Relaxed crystal structures

Hf2AlN (P63/mmc), relaxed in HSE06:
{"group": "P6_3/mmc", "cell": {"a": 3.186, "c": 14.248}, "sites": [["Hf", "4f", "1/3", "2/3", 0.5892], ["Al", "2c", "1/3", "2/3", 0.25], ["N", "2a", 0, 0, 0]]}

La2SbS5 (Pbam), relaxed in HSE06:
{"group": "Pbam", "cell": {"a": 7.768, "b": 11.373, "c": 4.108}, "sites": [["La", "4g", 0.0679, 0.3311, 0], ["Sb", "2b", 0, 0, 0.5], ["S", "2d", 0, 0.5, 0.5], ["S", "4g", 0.1867, 0.0684, 0], ["S", "4h", 0.1507, 0.7947, 0.5]]}

Ag2ZrTe3 (C2/m), relaxed in HSE06:
{"group": "C2/m", "cell": {"a": 21.206, "b": 4.242, "c": 7.634, "beta": 92.62}, "sites": [["Ag", "4i", 0.0388, 0, 0.1614], ["Ag", "4i", 0.2928, 0, 0.5474], ["Zr", "4i", 0.3526, 0, 0.9327], ["Te", "4i", 0.0977, 0, 0.8418], ["Te", "4i", 0.2428, 0, 0.1973], ["Te", "4i", 0.4208, 0, 0.6307]]}

La2SbS5 (Pbam), relaxed in HSE06:
{"group": "Pbam", "cell": {"a": 7.825, "b": 11.406, "c": 8.177}, "sites": [["La", "8i", 0.0619, 0.3302, 0.2509], ["Sb", "2a", 0, 0, 0], ["Sb", "2b", 0, 0, 0.5], ["S", "2c", 0, 0.5, 0], ["S", "2d", 0, 0.5, 0.5], ["S", "8i", 0.1817, 0.0744, 0.2364], ["S", "4g", 0.1496, 0.8028, 0], ["S", "4h", 0.1603, 0.7905, 0.5]]}
